Relaxed structures: F-43m BN(110) on Fd-3m Ge(110)

8 cells of BN(110) on 3 of Ge(110), with [001] along [1-1-2]; the film is strained by −4.0% and −4.0% in the plane and +0.9% along its normal. The learned potential PET-MAD placed the film on the substrate, for up to three pairs of terminations. DFT then relaxed up to 6 Å on each side of the interface, with the rest of the substrate held and the rest of the film rigid, and the same atoms of each slab alone.

The interface (B88Ge66H6N88), relaxed in r2SCAN+rVV10:
248
Lattice="4.0008 5.658 0 -8.0016 5.658 0 0 0 50.4" pbc="T T F"
H 0.011 1.942 7.061
H -6 5.136 7.057
H -1.999 5.136 7.057
H 2.002 5.136 7.057
H -3.99 7.6 7.061
H 0.011 7.6 7.061
Ge -3.997 2.852 8.303
Ge 0.004 2.852 8.303
Ge -1.997 4.229 8.303
Ge 2.004 4.229 8.303
Ge -3.997 8.509 8.303
Ge -1.997 9.887 8.303
Ge 0.004 1.418 10.274
Ge -5.998 5.659 10.275
Ge -1.997 5.659 10.275
Ge 2.004 5.659 10.275
Ge -3.997 7.076 10.274
Ge 0.004 7.076 10.274
Ge -3.999 2.829 12.277
Ge 0.002 2.829 12.277
Ge -5.999 4.246 12.276
Ge -1.998 4.246 12.276
Ge 2.003 4.246 12.276
Ge -3.999 8.487 12.277
Ge 0 1.415 14.277
Ge -6.001 5.658 14.277
Ge -2 5.658 14.277
Ge 2 5.658 14.277
Ge -4.001 7.072 14.277
Ge 0 7.072 14.277
Ge -4.001 2.829 16.278
Ge 0 2.829 16.278
Ge -6.001 4.244 16.278
Ge -2 4.244 16.278
Ge 2 4.244 16.278
Ge -4.001 8.487 16.278
Ge 0 1.415 18.278
Ge -6.001 5.658 18.278
Ge -2 5.658 18.278
Ge 2 5.658 18.278
Ge -4.001 7.072 18.278
Ge 0 7.072 18.278
Ge -4.001 2.829 20.279
Ge 0 2.829 20.279
Ge -6.001 4.244 20.279
Ge -2 4.244 20.279
Ge 2 4.244 20.279
Ge -4.001 8.487 20.279
Ge 0 1.415 22.279
Ge -6.001 5.658 22.279
Ge -2 5.658 22.279
Ge 2 5.658 22.279
Ge -4.001 7.072 22.279
Ge 0 7.072 22.279
Ge 1.99 4.204 24.206
Ge -3.99 8.489 24.222
Ge -1.95 9.835 24.243
Ge -3.926 2.794 24.332
Ge -0.051 2.842 24.313
Ge -2.017 4.355 24.374
Ge -0.041 1.173 26.166
Ge 1.953 5.489 26.249
Ge -5.983 5.599 26.192
Ge -4.224 7.277 26.302
Ge -2.03 5.921 26.375
Ge 0.082 7.143 26.433
Ge -5.46 9.247 27.739
Ge 0.277 2.767 27.959
Ge -1.701 4.167 28.09
Ge -3.788 3.087 28.28
Ge -5.725 4.473 28.298
Ge -3.447 8.428 28.893
N -1.293 4.638 29.924
N 0.42 2.848 30.334
B -0.146 8.277 30.308
N -3.531 5.631 30.393
N 2.426 5.584 30.412
N -5.602 7.035 30.419
B -4.119 6.989 30.414
B -0.116 4.18 30.543
N 0.413 6.936 30.468
N -1.603 8.398 30.479
N -3.564 9.836 30.474
B -2.064 9.806 30.462
B 1.84 2.641 30.609
B 3.814 5.439 30.648
B -2.133 5.592 30.565
B 1.783 6.83 30.635
B -4.058 4.923 31.648
N 0.414 0.652 31.703
N -1.573 2.087 31.67
B -0.08 2.066 31.683
N -3.564 3.493 31.664
N 2.412 3.471 31.731
N -5.559 4.906 31.703
B 1.91 4.87 31.709
B -6.065 6.31 31.673
B -0.089 6.305 31.722
N -3.587 7.718 31.747
B -2.088 7.734 31.714
B -4.07 9.116 31.741
N 0.399 4.874 31.755
N -1.582 6.295 31.763
B -2.174 3.382 31.896
N 0.409 2.757 33.012
B 1.922 2.757 33.038
N -1.59 4.17 33.018
B -0.077 4.175 33.038
N -3.583 5.588 33.027
B -2.095 5.612 33.037
N 2.416 5.594 33.022
B 3.927 5.602 33.039
N -5.59 7.005 33.029
B -4.081 7.01 33.015
N 0.421 7.011 33.035
N -1.579 8.431 33.032
B -0.089 8.433 33.015
N -3.583 9.847 33.03
B -2.065 9.856 33.008
B 1.91 6.996 33.061
N 0.416 0.643 34.316
N -1.585 2.057 34.316
B -0.078 2.066 34.316
N -3.585 3.472 34.316
B -2.078 3.48 34.316
N 2.416 3.472 34.316
N -5.585 4.886 34.316
B -4.079 4.895 34.316
N 0.416 4.886 34.316
B 1.923 4.895 34.316
B -6.079 6.309 34.316
N -1.584 6.301 34.316
B -0.078 6.309 34.316
N -3.585 7.715 34.316
B -2.078 7.724 34.316
B -4.079 9.138 34.316
N 0.416 2.765 35.604
B 1.923 2.773 35.604
N -1.585 4.179 35.604
B -0.078 4.187 35.604
N -3.585 5.594 35.604
B -2.078 5.602 35.604
N 2.416 5.594 35.604
B 3.923 5.602 35.604
N -5.585 7.008 35.604
B -4.079 7.016 35.604
N 0.416 7.008 35.604
B 1.923 7.016 35.604
N -1.585 8.423 35.604
B -0.078 8.431 35.604
N -3.585 9.837 35.604
B -2.078 9.845 35.604
N 0.416 0.643 36.892
N -1.585 2.057 36.892
B -0.078 2.066 36.892
N -3.585 3.472 36.892
B -2.078 3.48 36.892
N 2.416 3.472 36.892
N -5.585 4.886 36.892
B -4.079 4.895 36.892
N 0.416 4.886 36.892
B 1.923 4.895 36.892
B -6.079 6.309 36.892
N -1.584 6.301 36.892
B -0.078 6.309 36.892
N -3.585 7.715 36.892
B -2.078 7.724 36.892
B -4.079 9.138 36.892
N 0.416 2.765 38.179
B 1.923 2.773 38.179
N -1.585 4.179 38.179
B -0.078 4.187 38.179
N -3.585 5.594 38.179
B -2.078 5.602 38.179
N 2.416 5.594 38.179
B 3.923 5.602 38.179
N -5.585 7.008 38.179
B -4.079 7.016 38.179
N 0.416 7.008 38.179
B 1.923 7.016 38.179
N -1.585 8.423 38.179
B -0.078 8.431 38.179
N -3.585 9.837 38.179
B -2.078 9.845 38.179
N 0.416 0.643 39.467
N -1.585 2.057 39.467
B -0.078 2.066 39.467
N -3.585 3.472 39.467
B -2.078 3.48 39.467
N 2.416 3.472 39.467
N -5.585 4.886 39.467
B -4.079 4.895 39.467
N 0.416 4.886 39.467
B 1.923 4.895 39.467
B -6.079 6.309 39.467
N -1.584 6.301 39.467
B -0.078 6.309 39.467
N -3.585 7.715 39.467
B -2.078 7.724 39.467
B -4.079 9.138 39.467
B 1.922 2.772 40.734
B -0.079 4.187 40.734
B -2.079 5.601 40.734
B 3.922 5.601 40.734
B -4.08 7.016 40.734
B 1.922 7.016 40.734
B -0.079 8.43 40.734
B -2.079 9.845 40.734
N 0.415 2.764 40.754
N -1.585 4.179 40.754
N -3.586 5.593 40.754
N 2.415 5.593 40.754
N -5.586 7.008 40.754
N 0.415 7.008 40.754
N -1.585 8.422 40.754
N -3.586 9.837 40.754
N 0.421 0.652 42.053
N -1.579 2.067 42.053
B -0.08 2.065 42.078
N -3.579 3.481 42.053
B -2.08 3.479 42.078
N 2.422 3.481 42.053
N -5.58 4.896 42.053
B -4.081 4.894 42.078
N 0.421 4.896 42.053
B 1.921 4.894 42.078
B -6.081 6.309 42.078
N -1.579 6.311 42.053
B -0.08 6.309 42.078
N -3.579 7.725 42.053
B -2.08 7.723 42.078
B -4.081 9.137 42.078
B 1.814 2.623 43.126
B -0.187 4.038 43.126
B -2.187 5.452 43.126
B 3.814 5.452 43.126
B -4.188 6.867 43.126
B 1.814 6.867 43.126
B -0.187 8.281 43.126
B -2.187 9.696 43.126
N 0.428 2.784 43.371
N -1.573 4.198 43.371
N -3.573 5.613 43.371
N 2.428 5.613 43.371
N -5.573 7.027 43.371
N 0.428 7.027 43.371
N -1.573 8.442 43.371
N -3.573 9.856 43.371
